Relaxed point defects in Cs2Pd3Se4 (Fmmm)

Each is one defect in a periodic cell, named by the atoms that it adds and removes. Nearby atoms may have rearranged, and its site needn't be the most stable one. Unless it was free, the lattice is the bulk crystal's, which may come from another functional.

One Se vacancy (Cs16Pd24Se31), relaxed in r2SCAN:
71
Lattice="-6.5525 11.1653 0 0 -22.3306 0 0 11.1653 14.5398" pbc="T T T"
Pd -3.243 -16.749 0.047
Pd -1.65 -13.933 0.037
Pd 0 -11.127 0.042
Pd -1.686 -8.357 0.05
Pd -3.309 -5.584 0.047
Pd -4.903 -2.767 0.037
Pd -4.866 2.808 0.05
Pd -4.93 -13.862 0.051
Pd -1.623 -2.697 0.051
Se -3.293 -14.849 1.65
Se 0 -13.017 1.639
Se -3.445 -7.518 1.619
Se -3.259 -3.684 1.65
Se 0 -1.627 1.627
Se -3.108 3.648 1.619
Se 0 -9.248 1.654
Cs 0 -16.77 2.227
Cs -3.279 -11.131 2.245
Cs 0 -5.536 2.222
Cs -3.274 0.034 2.245
Cs 0 -11.189 5.027
Cs -3.275 -5.617 5.007
Cs -3.278 5.548 5.007
Cs 0 -0.052 5.06
Se 0 -14.902 5.663
Se -3.274 -9.324 5.666
Se 0 -7.477 5.666
Se 0 -3.734 5.664
Se -3.279 -1.898 5.669
Se -3.279 1.841 5.666
Se 0 3.671 5.652
Se -3.273 9.267 5.669
Pd -1.638 -8.398 7.279
Pd 0 -5.606 7.279
Pd -4.915 -2.823 7.28
Pd -1.639 -2.817 7.28
Pd -3.277 -0.028 7.283
Pd -4.915 2.768 7.279
Pd -1.638 2.761 7.274
Pd 0 5.549 7.267
Pd -4.913 8.348 7.28
Pd -1.638 8.342 7.28
Pd -3.275 11.137 7.283
Pd -4.915 13.926 7.274
Se 0 -14.918 8.889
Se -3.278 -9.315 8.893
Se 0 -7.477 8.892
Se 0 -3.733 8.894
Se -3.277 -1.902 8.896
Se -3.275 1.85 8.893
Se 0 3.682 8.887
Se -3.276 9.263 8.896
Cs 0 -11.206 9.498
Cs -3.279 -5.61 9.525
Cs 0 -0.021 9.537
Cs -3.274 5.555 9.525
Cs 0 -5.507 12.309
Cs -3.246 0.015 12.306
Cs 0 5.615 12.327
Cs -3.307 11.18 12.306
Se 0 -9.255 12.797
Se -3.264 3.748 12.946
Se -3.288 14.914 12.946
Se -3.318 -3.693 12.994
Se 0 -1.842 12.968
Se 0 1.936 12.997
Se -3.235 7.473 12.994
Se 0 9.345 12.956
Pd 0 -10.99 14.424
Pd -1.531 -8.392 14.4
Pd -5.022 2.774 14.4
